Relaxed surfaces of GeSi2O6 (Pnma)

Miller indices refer to the conventional cell with roughly a = 26.1 Å, b = 2.7 Å, c = 4.3 Å. A slab's termination, or an adsorbate's site, needn't be the most stable one. Unless it was free, the lattice is the bulk crystal's, which may come from another functional.

A (100) slab (4 Ge, 24 O and 8 Si atoms), relaxed in r2SCAN:
36
Lattice="2.7353 0 0 0 4.2558 0 0 0 39.2952" pbc="T T F"
O 2.051 3.534 6.869
Ge 0.684 4.048 7.878
O 2.051 0.845 8.688
O 0.684 2.824 9.259
Si 2.051 1.988 10.034
O 0.684 1.159 10.835
O 2.051 3.294 11.291
Si 0.684 4.109 12.096
O 2.051 0.666 12.907
O 0.684 2.793 13.345
Si 2.051 1.982 14.157
O 0.684 1.167 14.965
O 2.051 3.287 15.414
Si 0.684 4.119 16.217
O 2.051 0.673 17.007
O 0.684 2.911 17.536
Ge 2.051 1.976 18.371
O 0.684 1.151 19.295
O 2.051 3.104 20
Ge 0.684 2.28 20.924
O 2.051 1.345 21.759
O 0.684 3.583 22.288
Si 2.051 0.136 23.078
O 0.684 0.969 23.881
O 2.051 3.089 24.33
Si 0.684 2.274 25.138
O 2.051 1.463 25.95
O 0.684 3.59 26.388
Si 2.051 0.147 27.199
O 0.684 0.962 28.004
O 2.051 3.097 28.461
Si 0.684 2.268 29.261
O 2.051 1.431 30.036
O 0.684 3.411 30.607
Ge 2.051 0.208 31.417
O 0.684 0.722 32.426

A (100) slab (8 Ge, 48 O and 16 Si atoms), relaxed in r2SCAN with the first 38 atoms held:
72
Lattice="2.7353 0 0 0 4.2558 0 0 0 65.4014" pbc="T T F"
O 0.684 1.15 19.292
O 2.051 3.105 20.003
Ge 0.684 2.272 20.926
O 2.051 1.335 21.761
O 0.684 3.575 22.294
Si 2.051 0.127 23.083
O 0.684 0.96 23.886
O 2.051 3.079 24.336
Si 0.684 2.265 25.144
O 2.051 1.455 25.956
O 0.684 3.583 26.392
Si 2.051 0.137 27.205
O 0.684 0.951 28.012
O 2.051 3.088 28.462
Si 0.684 2.255 29.265
O 2.051 1.447 30.055
O 0.684 3.463 30.587
Ge 2.051 0.144 31.423
O 0.684 0.977 32.345
O 2.051 3.278 33.056
Ge 0.684 4.112 33.979
O 2.051 0.793 34.815
O 0.684 2.809 35.347
Si 2.051 2.001 36.136
O 0.684 1.168 36.939
O 2.051 3.305 37.389
Si 0.684 4.118 38.197
O 2.051 0.673 39.009
O 0.684 2.801 39.445
Si 2.051 1.991 40.258
O 0.684 1.177 41.066
O 2.051 3.296 41.516
Si 0.684 4.129 42.318
O 2.051 0.681 43.108
O 0.684 2.921 43.64
Ge 2.051 1.984 44.476
O 0.684 1.15 45.398
O 2.051 3.105 46.109
O 2.051 3.537 6.872
Ge 0.684 4.052 7.88
O 2.051 0.85 8.689
O 0.684 2.829 9.261
Si 2.051 1.992 10.035
O 0.684 1.162 10.836
O 2.051 3.297 11.292
Si 0.684 4.112 12.098
O 2.051 0.67 12.909
O 0.684 2.797 13.347
Si 2.051 1.986 14.158
O 0.684 1.171 14.966
O 2.051 3.291 15.415
Si 0.684 4.124 16.218
O 2.051 0.677 17.008
O 0.684 2.915 17.537
Ge 2.051 1.98 18.371
Ge 0.684 2.276 47.03
O 2.051 1.341 47.864
O 0.684 3.579 48.393
Si 2.051 0.132 49.183
O 0.684 0.965 49.986
O 2.051 3.084 50.435
Si 0.684 2.27 51.243
O 2.051 1.459 52.055
O 0.684 3.586 52.493
Si 2.051 0.143 53.304
O 0.684 0.958 54.109
O 2.051 3.094 54.565
Si 0.684 2.264 55.366
O 2.051 1.427 56.14
O 0.684 3.406 56.712
Ge 2.051 0.204 57.522
O 0.684 0.719 58.53
